Relaxed surfaces of HoNiGe3 (Cmmm)

Miller indices refer to the conventional cell with roughly a = 4.1 Å, b = 21.4 Å, c = 4.1 Å. A slab's termination, or an adsorbate's site, needn't be the most stable one. Unless it was free, the lattice is the bulk crystal's, which may come from another functional.

A (131) slab with H added as an adsorbate (Ge18HHo6Ni6), relaxed in RPBE with the first 16 atoms held:
31
Lattice="5.8442 0 0 -1.4335 11.7674 0 0 0 21.7018" pbc="T T F"
Ge 1.696 7.281 6.603
Ni -0.034 3.4 6.728
Ge -0.173 11.098 6.739
Ge 3.091 11.091 6.682
Ge -0.148 5.655 6.888
Ge 1.607 1.807 7.005
Ge 4.172 1.813 6.999
Ho 2.833 4.543 7.039
Ho 4.446 8.399 7.103
Ni 1.47 9.488 7.197
Ni 2.901 2.24 9.136
Ge 4.483 6.256 9.202
Ge 0.163 10.006 9.298
Ge 2.833 10.02 9.26
Ho -0.047 3.4 9.449
Ho 1.517 7.279 9.753
Ge 1.31 0.671 9.926
Ge 4.488 0.665 9.933
Ge 2.847 4.438 9.977
Ni 4.402 8.433 10.072
Ni -0.027 1.23 12.012
Ho 2.89 2.312 12.09
Ge -0.155 8.995 12.089
Ho 4.485 6.152 12.209
Ge 3.059 8.838 12.188
Ge 1.677 5.054 12.296
Ge 2.776 11.349 12.497
Ge 0.192 11.432 12.54
Ge -0.196 3.442 12.61
Ni 1.328 7.311 12.651
H 0.209 6.856 13.633

A (131) slab with H added as an adsorbate (Ge18HHo6Ni6), relaxed in RPBE with the first 16 atoms held:
31
Lattice="5.8442 0 0 -1.4335 11.7674 0 0 0 21.7018" pbc="T T F"
Ge 1.696 7.281 6.603
Ni -0.034 3.4 6.728
Ge -0.173 11.098 6.739
Ge 3.091 11.091 6.682
Ge -0.148 5.655 6.888
Ge 1.607 1.807 7.005
Ge 4.172 1.813 6.999
Ho 2.833 4.543 7.039
Ho 4.446 8.399 7.103
Ni 1.47 9.488 7.197
Ni 2.901 2.24 9.136
Ge 4.483 6.256 9.202
Ge 0.163 10.006 9.298
Ge 2.833 10.02 9.26
Ho -0.047 3.4 9.449
Ho 1.517 7.279 9.753
Ge 1.261 0.69 9.834
Ge 4.487 0.654 10
Ge 2.823 4.437 9.992
Ni 4.409 8.438 10.058
Ho 2.843 2.26 12.056
Ni 0.054 1.209 12.167
Ho 4.454 6.165 12.16
Ge -0.159 8.835 12.204
Ge 3.112 8.896 12.172
Ge 1.626 5.012 12.35
Ge 0.269 11.282 12.282
Ni 1.508 7.269 12.469
Ge -0.324 3.472 12.578
Ge 2.821 11.367 12.664
H 0.82 1.96 13.285
